Relaxed structures from a DFT study of Al(CH3)3 adsorbed on Al/Co-terminated CoAl(110)

They can include metastable forms and reference structures, such as a clean host or a free molecule. Learned potentials proposed many of the starting structures, and made any amorphous part.

A slab (Al33C3Co32H9), relaxed in rev-vdW-DF2 with the first 32 atoms held:
77
Lattice="9.8332 0 0 -3.2777 9.2708 0 0 0 22.5" pbc="T T F"
Al 0 0 6
Co 2.458 0 6
Al 4.917 0 6
Co 7.375 0 6
Co -0.819 2.318 6
Al 1.639 2.318 6
Co 4.097 2.318 6
Al 6.555 2.318 6
Al -1.639 4.635 6
Co 0.819 4.635 6
Al 3.278 4.635 6
Co 5.736 4.635 6
Co -2.458 6.953 6
Al 0 6.953 6
Co 2.458 6.953 6
Al 4.917 6.953 6
Co 0.819 1.159 8.007
Al 3.278 1.159 8.007
Co 5.736 1.159 8.007
Al 8.194 1.159 8.007
Al 0 3.477 8.007
Co 2.458 3.477 8.007
Al 4.917 3.477 8.007
Co 7.375 3.477 8.007
Co -0.819 5.794 8.007
Al 1.639 5.794 8.007
Co 4.097 5.794 8.007
Al 6.555 5.794 8.007
Al -1.639 8.112 8.007
Co 0.819 8.112 8.007
Al 3.278 8.112 8.007
Co 5.736 8.112 8.007
Co 2.451 0.007 9.981
Al 4.904 0.009 10.006
Co -0.818 2.313 9.991
Al 1.634 2.321 10.008
Co 4.088 2.322 9.981
Al 6.558 2.319 10.001
Al -1.632 4.631 10.009
Co 0.824 4.636 9.991
Co 5.72 4.651 10.002
Co 2.476 6.933 10.006
Al 0 6.95 10.001
Co 7.355 6.963 10.002
Co 4.122 9.261 10.006
Al 3.279 4.643 10.055
Al 4.918 6.952 10.098
Al 6.549 9.267 10.055
Co 0.827 1.2 11.94
Co 5.725 1.193 11.924
Co 2.422 3.455 11.94
Co 7.36 3.478 11.926
Co -0.826 5.808 11.926
Co 0.784 8.111 11.924
Al 4.914 3.46 12.044
Al -1.625 8.119 12.045
Al 3.196 8.17 11.979
Al 3.28 1.157 12.146
Al 8.177 1.193 12.112
Al -0.027 3.496 12.15
Al 1.601 5.799 12.112
Al 6.587 5.772 12.054
Co 4.074 5.785 12.21
Co 5.736 8.139 12.209
Al 4.494 7.253 14.047
H 4.8 4.149 14.266
C 4.278 5.12 14.283
H -2.313 8.037 14.263
C 6.427 8.175 14.282
H 3.282 4.945 14.715
H 6.235 9.161 14.728
H 4.869 5.582 15.126
H 6.208 7.441 15.111
H 2.418 7.618 15.516
H 3.412 9.085 15.493
C 3.456 7.985 15.55
H 3.877 7.714 16.533

A slab (Al33C3Co32H9), relaxed in rev-vdW-DF2 with the first 32 atoms held:
77
Lattice="9.8332 0 0 -3.2777 9.2708 0 0 0 22.5" pbc="T T F"
Al 0 0 6
Co 2.458 0 6
Al 4.917 0 6
Co 7.375 0 6
Co -0.819 2.318 6
Al 1.639 2.318 6
Co 4.097 2.318 6
Al 6.555 2.318 6
Al -1.639 4.635 6
Co 0.819 4.635 6
Al 3.278 4.635 6
Co 5.736 4.635 6
Co -2.458 6.953 6
Al 0 6.953 6
Co 2.458 6.953 6
Al 4.917 6.953 6
Co 0.819 1.159 8.007
Al 3.278 1.159 8.007
Co 5.736 1.159 8.007
Al 8.194 1.159 8.007
Al 0 3.477 8.007
Co 2.458 3.477 8.007
Al 4.917 3.477 8.007
Co 7.375 3.477 8.007
Co -0.819 5.794 8.007
Al 1.639 5.794 8.007
Co 4.097 5.794 8.007
Al 6.555 5.794 8.007
Al -1.639 8.112 8.007
Co 0.819 8.112 8.007
Al 3.278 8.112 8.007
Co 5.736 8.112 8.007
Co 7.37 -0.001 10
Al 1.634 2.323 9.998
Co 4.1 2.321 9.996
Al 6.551 2.307 10.027
Co 9 2.326 10.002
Co 0.81 4.643 10.001
Al 3.266 4.645 10.01
Co 5.742 4.616 10.005
Co -2.448 6.946 10.002
Al 4.923 6.946 10.002
Al 0.002 6.952 10.013
Co 2.456 6.962 9.994
Al -3.264 9.263 10.012
Co -0.807 9.27 9.993
Al 4.929 0.017 10.053
Al 8.19 4.628 10.054
Co 0.853 1.172 11.918
Co 2.439 3.467 11.923
Co 4.122 5.796 11.919
Co 5.758 8.069 11.931
Co 7.356 3.365 12.04
Co -0.789 5.824 11.959
Co 0.828 8.111 11.976
Al 8.285 1.082 12.072
Al 3.289 1.162 12.099
Co 5.816 1.221 12.085
Al -0.003 3.478 12.127
Al 4.845 3.49 12.097
Al 6.572 5.768 12.104
Al 3.294 8.102 12.107
Al 1.67 5.807 12.16
Al -1.617 8.134 12.162
C 6.201 2.592 13.685
H 7.149 3.258 13.806
H 5.427 3.162 14.244
Al 1.354 8.872 14.185
H 6.448 1.737 14.337
H 2.702 1.383 14.803
H 3.514 7.431 14.865
C 3.42 0.718 15.308
C 2.759 8.069 15.348
H 2.826 0.026 15.932
H 3.293 8.86 15.903
H 4.024 1.335 15.996
H 2.24 7.447 16.101

A slab (Al33C3Co32H9), relaxed in rev-vdW-DF2 with the first 32 atoms held:
77
Lattice="9.8332 0 0 -3.2777 9.2708 0 0 0 22.5" pbc="T T F"
Al 0 0 6
Co 2.458 0 6
Al 4.917 0 6
Co 7.375 0 6
Co -0.819 2.318 6
Al 1.639 2.318 6
Co 4.097 2.318 6
Al 6.555 2.318 6
Al -1.639 4.635 6
Co 0.819 4.635 6
Al 3.278 4.635 6
Co 5.736 4.635 6
Co -2.458 6.953 6
Al 0 6.953 6
Co 2.458 6.953 6
Al 4.917 6.953 6
Co 0.819 1.159 8.007
Al 3.278 1.159 8.007
Co 5.736 1.159 8.007
Al 8.194 1.159 8.007
Al 0 3.477 8.007
Co 2.458 3.477 8.007
Al 4.917 3.477 8.007
Co 7.375 3.477 8.007
Co -0.819 5.794 8.007
Al 1.639 5.794 8.007
Co 4.097 5.794 8.007
Al 6.555 5.794 8.007
Al -1.639 8.112 8.007
Co 0.819 8.112 8.007
Al 3.278 8.112 8.007
Co 5.736 8.112 8.007
Al 0.004 0.001 10.001
Al 4.913 0.002 10.008
Co 7.367 0.004 9.98
Al 1.645 2.312 10.009
Co 4.103 2.317 9.99
Co 8.997 2.335 10.001
Co 0.8 4.643 10.001
Al 3.276 4.632 10.001
Co 5.752 4.615 10.006
Co -2.432 6.943 10.006
Co 2.452 6.96 9.981
Al 4.905 6.961 10.005
Co -0.818 9.267 9.992
Al 6.557 2.325 10.056
Al -1.638 4.636 10.097
Al -0.005 6.949 10.056
Co 5.707 1.133 11.939
Co 0.809 1.161 11.929
Co 2.449 3.487 11.924
Co 4.062 5.793 11.923
Co 5.728 8.14 11.921
Co 0.83 8.153 11.941
Al 8.205 1.132 12.037
Al 1.651 5.801 12.047
Al 6.478 5.854 11.979
Al 0.027 3.452 12.057
Al 4.873 3.479 12.111
Al -1.651 8.143 12.116
Al 3.282 8.108 12.146
Al 3.255 1.177 12.152
Co 7.343 3.482 12.194
Co -0.815 5.818 12.203
H 7.048 1.98 14.068
Al 7.76 4.962 14.072
H 1.005 5.582 14.242
C -0.079 5.794 14.244
C 7.5 2.925 14.41
H -0.21 6.783 14.705
H 8.471 2.65 14.861
H -0.348 5.063 15.065
H 6.802 3.225 15.216
H 6.931 7.006 15.426
H 5.728 5.703 15.463
C 6.809 5.915 15.511
H 7.165 5.612 16.511

A slab (Al33C3Co32H9), relaxed in rev-vdW-DF2 with the first 32 atoms held:
77
Lattice="9.8332 0 0 -3.2777 9.2708 0 0 0 22.5" pbc="T T F"
Al 0 0 6
Co 2.458 0 6
Al 4.917 0 6
Co 7.375 0 6
Co -0.819 2.318 6
Al 1.639 2.318 6
Co 4.097 2.318 6
Al 6.555 2.318 6
Al -1.639 4.635 6
Co 0.819 4.635 6
Al 3.278 4.635 6
Co 5.736 4.635 6
Co -2.458 6.953 6
Al 0 6.953 6
Co 2.458 6.953 6
Al 4.917 6.953 6
Co 0.819 1.159 8.007
Al 3.278 1.159 8.007
Co 5.736 1.159 8.007
Al 8.194 1.159 8.007
Al 0 3.477 8.007
Co 2.458 3.477 8.007
Al 4.917 3.477 8.007
Co 7.375 3.477 8.007
Co -0.819 5.794 8.007
Al 1.639 5.794 8.007
Co 4.097 5.794 8.007
Al 6.555 5.794 8.007
Al -1.639 8.112 8.007
Co 0.819 8.112 8.007
Al 3.278 8.112 8.007
Co 5.736 8.112 8.007
Co 2.442 0.015 10.002
Co 7.379 0 9.991
Co -0.802 2.297 10.006
Co 4.077 2.328 10.002
Al 6.555 2.315 10.001
Co 0.845 4.625 10.006
Co 5.729 4.643 9.981
Al 8.182 4.644 10.006
Co 2.46 6.949 9.991
Al 0.002 6.955 10.001
Al 4.912 6.956 10.008
Co 7.366 6.957 9.981
Al 1.645 9.266 10.009
Al 0.001 0.007 10.055
Al 1.64 2.317 10.098
Al 3.271 4.632 10.055
Co 5.729 1.173 11.926
Co 7.339 3.475 11.924
Co -0.83 5.828 11.924
Co 4.105 5.836 11.94
Co 0.804 8.114 11.926
Co 5.699 8.091 11.94
Al -0.082 3.535 11.979
Al 4.931 3.485 12.044
Al -1.642 8.096 12.044
Al 3.309 1.137 12.053
Al 8.156 1.163 12.112
Al 1.622 5.829 12.112
Al 6.558 5.792 12.146
Co 0.794 1.15 12.21
Co 2.458 3.503 12.21
Al 3.25 8.132 12.15
Al 1.215 2.617 14.048
C 0.995 0.486 14.283
H 4.241 3.384 14.266
C 3.149 3.536 14.284
H -1.771 8.781 14.265
H 0.001 0.322 14.721
H 2.969 4.527 14.724
H 1.598 0.944 15.12
H 2.922 2.812 15.12
H -0.871 3.005 15.498
C 0.173 3.353 15.546
H 0.15 4.454 15.498
H 0.578 3.068 16.531
